Relaxed structures: BaGa2Se2Te2

In BaGa2Se2Te2, every Ba atom was replaced by Ca or Sr. Each began in the structure of BaGa2Se2Te2, and the atoms and the lattice relaxed within its symmetry.

BaGa2Se2Te2 (Cccm), relaxed in vdW-DF3-opt1 (Quantum ESPRESSO):
{"group": "Cccm", "cell": {"a": 6.533, "b": 11.698, "c": 11.522}, "sites": [["Ba", "4a", 0, 0, 0.25], ["Ga", "8l", 0.0116, 0.2601, 0.5], ["Se", "8l", 0.2322, 0.09, 0.5], ["Te", "8k", 0.25, 0.25, 0.1736]]}

BaGa2Se2Te2 (Cccm), relaxed in LDA (GPAW):
{"group": "Cccm", "cell": {"a": 6.446, "b": 11.618, "c": 11.331}, "sites": [["Ba", "4a", 0, 0, 0.25], ["Ga", "8l", 0.0106, 0.2596, 0.5], ["Se", "8l", 0.2326, 0.0889, 0.5], ["Te", "8k", 0.25, 0.25, 0.1756]]}

BaGa2Se2Te2 (Cccm), relaxed in r2SCAN+SOC (our DFT code):
{"group": "Cccm", "cell": {"a": 6.586, "b": 11.918, "c": 11.795}, "sites": [["Ba", "4a", 0, 0, 0.25], ["Ga", "8l", 0.012, 0.2597, 0.5], ["Se", "8l", 0.2322, 0.094, 0.5], ["Te", "8k", 0.25, 0.25, 0.1687]]}

SrGa2Se2Te2 (Cccm), relaxed in vdW-DF3-opt1 (Quantum ESPRESSO):
{"group": "Cccm", "cell": {"a": 6.525, "b": 11.148, "c": 11.286}, "sites": [["Ga", "8l", 0.0115, 0.2643, 0.5], ["Se", "8l", 0.2255, 0.0825, 0.5], ["Sr", "4a", 0, 0, 0.25], ["Te", "8k", 0.25, 0.25, 0.1772]]}

SrGa2Se2Te2 (Cccm), relaxed in LDA (GPAW):
{"group": "Cccm", "cell": {"a": 6.437, "b": 11.034, "c": 11.095}, "sites": [["Ga", "8l", 0.0108, 0.2638, 0.5], ["Se", "8l", 0.2256, 0.0805, 0.5], ["Sr", "4a", 0, 0, 0.25], ["Te", "8k", 0.25, 0.25, 0.1792]]}

SrGa2Se2Te2 (Cccm), relaxed in r2SCAN+SOC (our DFT code):
{"group": "Cccm", "cell": {"a": 6.574, "b": 11.361, "c": 11.531}, "sites": [["Ga", "8l", 0.0121, 0.263, 0.5], ["Se", "8l", 0.227, 0.0866, 0.5], ["Sr", "4a", 0, 0, 0.25], ["Te", "8k", 0.25, 0.25, 0.1726]]}

SrGa2Se2Te2 (Cccm), relaxed in HSE06 (our DFT code):
{"group": "Cccm", "cell": {"a": 6.57, "b": 11.39, "c": 11.501}, "sites": [["Ga", "8l", 0.0118, 0.2637, 0.5], ["Se", "8l", 0.2256, 0.0873, 0.5], ["Sr", "4a", 0, 0, 0.25], ["Te", "8k", 0.25, 0.25, 0.1729]]}

SrGa2Se2Te2 (Cccm), relaxed in HISS (our DFT code):
{"group": "Cccm", "cell": {"a": 6.544, "b": 11.342, "c": 11.483}, "sites": [["Ga", "8l", 0.012, 0.2637, 0.5], ["Se", "8l", 0.2261, 0.0882, 0.5], ["Sr", "4a", 0, 0, 0.25], ["Te", "8k", 0.25, 0.25, 0.1714]]}

SrGa2Se2Te2 (Cccm), held on the lattice of BaGa2Se2Te2, relaxed in HSE06 (our DFT code):
{"group": "Cccm", "cell": {"a": 6.582, "b": 11.955, "c": 11.767}, "sites": [["Ga", "8l", 0.0116, 0.2629, 0.5], ["Se", "8l", 0.2243, 0.0944, 0.5], ["Sr", "4a", 0, 0, 0.25], ["Te", "8k", 0.25, 0.25, 0.17]]}

SrGa2Se2Te2 (Cccm), held on the lattice of BaGa2Se2Te2, relaxed in HISS (our DFT code):
{"group": "Cccm", "cell": {"a": 6.555, "b": 11.901, "c": 11.731}, "sites": [["Ga", "8l", 0.0117, 0.2629, 0.5], ["Se", "8l", 0.2249, 0.0951, 0.5], ["Sr", "4a", 0, 0, 0.25], ["Te", "8k", 0.25, 0.25, 0.1688]]}
